Relaxed crystal structures

TbIr2B2 (Fddd), relaxed in r2SCAN:
{"group": "Fddd", "origin": 2, "cell": {"a": 5.775, "b": 9.296, "c": 10.852}, "sites": [["Tb", "8a", 0.125, 0.125, 0.125], ["Ir", "16g", 0.125, 0.125, 0.4978], ["B", "16f", 0.125, 0.4449, 0.125]]}

TbIr2Si2 (I4/mmm), relaxed in r2SCAN:
{"group": "I4/mmm", "cell": {"a": 4.063, "c": 9.941}, "sites": [["Tb", "2a", 0, 0, 0], ["Ir", "4d", 0, 0.5, 0.25], ["Si", "4e", 0, 0, 0.3777]]}

Ir2PdPt2 (I4/mmm), relaxed in r2SCAN:
{"group": "I4/mmm", "cell": {"a": 2.744, "c": 19.619}, "sites": [["Pd", "2a", 0, 0, 0], ["Pt", "4e", 0, 0, 0.3962], ["Ir", "4e", 0, 0, 0.2038]]}

RhIr2Pt2 (I4/mmm), relaxed in r2SCAN:
{"group": "I4/mmm", "cell": {"a": 2.736, "c": 19.466}, "sites": [["Rh", "2a", 0, 0, 0], ["Pt", "4e", 0, 0, 0.3992], ["Ir", "4e", 0, 0, 0.2031]]}

Rh2Ir2Pd (I4/mmm), relaxed in r2SCAN:
{"group": "I4/mmm", "cell": {"a": 2.711, "c": 19.251}, "sites": [["Pd", "2a", 0, 0, 0], ["Rh", "4e", 0, 0, 0.3967], ["Ir", "4e", 0, 0, 0.2003]]}

Os2Ir2Pt (P3m1), relaxed in r2SCAN:
{"group": "P3m1", "cell": {"a": 2.739, "c": 11.047}, "sites": [["Os", "1a", 0, 0, 0], ["Pt", "1b", "1/3", "2/3", 0.2047], ["Ir", "1c", "2/3", "1/3", 0.4131], ["Ir", "1a", 0, 0, 0.6143], ["Os", "1b", "1/3", "2/3", 0.8112]]}

ReRh2Ir2 (P3m1), relaxed in r2SCAN:
{"group": "P3m1", "cell": {"a": 2.721, "c": 11.001}, "sites": [["Re", "1a", 0, 0, 0], ["Rh", "1b", "1/3", "2/3", 0.1947], ["Ir", "1c", "2/3", "1/3", 0.4022], ["Rh", "1a", 0, 0, 0.6004], ["Ir", "1b", "1/3", "2/3", 0.8052]]}

OsRh2Ir2 (C2/m), relaxed in r2SCAN:
{"group": "I2/m", "cell": {"a": 6.03, "b": 3.817, "c": 6.062, "beta": 89.96}, "sites": [["Os", "2a", 0, 0, 0], ["Ir", "4i", 0.2015, 0, 0.3959], ["Rh", "4i", 0.6026, 0, 0.2033]]}

Rh2Ir2Pt (C2/m), relaxed in r2SCAN:
{"group": "I2/m", "cell": {"a": 6.074, "b": 3.842, "c": 6.084, "beta": 90.08}, "sites": [["Pt", "2a", 0, 0, 0], ["Ir", "4i", 0.1968, 0, 0.4004], ["Rh", "4i", 0.5974, 0, 0.1983]]}

OsRh2Ir2 (I4/mmm), relaxed in r2SCAN:
{"group": "I4/mmm", "cell": {"a": 2.705, "c": 19.11}, "sites": [["Os", "2a", 0, 0, 0], ["Ir", "4e", 0, 0, 0.4013], ["Rh", "4e", 0, 0, 0.2003]]}

OsRh2Ir2 (P63/mmc), relaxed in r2SCAN:
{"group": "P6_3/mmc", "cell": {"a": 2.71, "c": 22.011}, "sites": [["Os", "2c", "1/3", "2/3", 0.25], ["Ir", "4e", 0, 0, 0.3483], ["Rh", "4f", "1/3", "2/3", 0.55]]}
